Relaxed structures from a DFT study of the aqueous cleavage of the Ge-O bond of GeCl2(OH)-OGeH3 (a cluster model of GeO2) by acid hydrolysis with H3O⁺; 3 further explicit waters

They can include metastable forms and fragments. Learned potentials proposed many of the starting structures.

The reactants' complex (2 Cl, 2 Ge, 13 H and 6 O atoms, charge +1, singlet), relaxed in B3LYP-D4 in a continuum of water:
23
pbc="F F F"
O 1.309 -0.553 -1.353
Ge -0.18 -1.491 -1.336
Cl -1.343 -1.177 -3.13
Cl 0.434 -3.554 -1.273
O -1.158 -1.096 0.071
Ge -2.912 -1.534 0.518
O 0.874 2.089 -1.571
O 0.199 0.227 1.892
O 0.031 2.597 1.005
O 2.537 -0.514 1.157
H 1.149 0.429 -1.461
H -2.992 -1.038 1.962
H -3.013 -3.054 0.362
H -3.794 -0.757 -0.464
H 1.662 2.576 -1.863
H 0.354 2.517 0.074
H 0.194 2.29 -2.236
H -0.372 -0.292 1.244
H 1.162 -0.081 1.697
H 0.629 3.226 1.439
H 0.14 1.218 1.583
H 2.282 -0.638 0.214
H 2.807 -1.391 1.471

The products' complex (2 Cl, 2 Ge, 13 H and 6 O atoms, charge +1, singlet), relaxed in B3LYP-D4 in a continuum of water:
23
pbc="F F F"
O -0.591 -2.259 -0.484
Ge 0.679 -1.637 -1.527
Cl 0.726 -2.909 -3.272
Cl 2.62 -1.796 -0.595
O 0.242 0.906 1.732
Ge 1.215 -0.276 2.852
O -2.026 0.98 -1.866
O 1.476 1.927 -0.231
O -1.846 -0.119 0.613
O 0.507 0.058 -1.996
H -1.077 -1.532 -0.01
H 0.754 0.131 4.25
H 2.659 0.085 2.513
H 0.764 -1.666 2.408
H -2.681 0.601 -2.474
H -2.099 1.942 -1.974
H -0.613 0.523 1.331
H 0.784 1.334 0.954
H 2.441 1.871 -0.144
H -2.669 -0.177 1.123
H -2.058 0.356 -0.229
H -0.442 0.365 -2.023
H 1.236 1.292 -0.949

An intermediate (2 Cl, 2 Ge, 13 H and 6 O atoms, charge +1, singlet), relaxed in B3LYP-D4 in a continuum of water:
23
pbc="F F F"
O -2.09 0.474 -0.656
Ge -1.508 -0.571 0.675
Cl -2.597 0.603 2.243
Cl -2.465 -2.494 1.058
O 0.138 -0.305 1.285
Ge 1.093 -1.261 2.545
O 1.488 -0.245 -2.188
O 1.352 1.432 -0.181
O -0.441 -1.699 -0.892
O -0.664 2.866 -0.753
H -1.33 2.142 -0.692
H 1.285 -2.666 1.961
H 0.247 -1.252 3.823
H 2.386 -0.449 2.645
H 1.235 0.093 -3.063
H 1.503 0.873 -1.008
H 2.33 -0.712 -2.323
H -0.907 3.506 -0.066
H 0.938 0.774 0.478
H -0.988 -2.142 -1.563
H 0.248 -1.184 -1.389
H 0.585 2.095 -0.409
H -1.84 0.122 -1.528

An intermediate (2 Cl, 2 Ge, 13 H and 6 O atoms, charge +1, singlet), relaxed in B3LYP-D4 in a continuum of water:
23
pbc="F F F"
O 0.103 -1.984 1.882
Ge -0.978 -1.261 0.664
Cl -1.475 -3.254 -0.343
Cl -3.068 -0.737 1.027
O -0.272 -0.594 -0.906
Ge -0.861 -0.791 -2.699
O -1.064 2.498 0.024
O -0.479 0.454 1.517
O 2.133 0.746 1.943
O 1.785 0.762 -0.76
H 0.146 -2.95 1.782
H -0.339 0.515 -3.297
H -2.378 -0.884 -2.56
H -0.172 -2.053 -3.212
H -1.133 2.172 -0.889
H -1.931 2.891 0.215
H 0.627 0.006 -0.816
H -0.724 1.27 0.965
H 0.492 0.54 1.75
H 2.419 1.543 2.417
H 2.596 0.005 2.367
H 2.076 0.779 0.184
H 2.497 0.327 -1.255

An intermediate (2 Cl, 2 Ge, 13 H and 6 O atoms, charge +1, singlet), relaxed in B3LYP-D4 in a continuum of water:
23
pbc="F F F"
O -2.034 -1.76 -1.725
Ge -0.963 -2.067 -0.328
Cl 0.777 -3.384 -0.527
Cl -2.328 -3.708 0.558
O 0.112 -0.601 -1.096
Ge -0.566 0.988 -1.844
O 2.477 -0.109 0.089
O 0.725 0.622 1.904
O -1.068 -1.069 1.179
O -0.113 2.971 1.346
H -2.835 -2.307 -1.681
H -0.795 0.65 -3.316
H -1.836 1.283 -1.049
H 0.579 1.972 -1.59
H 3.071 -0.847 0.303
H 0.401 1.573 1.68
H 3.03 0.563 -0.345
H 1.02 -0.48 -0.705
H 1.493 0.408 1.29
H -1.542 -1.527 1.893
H -0.014 -0.036 1.647
H 0.303 3.661 1.89
H 0.105 3.204 0.428
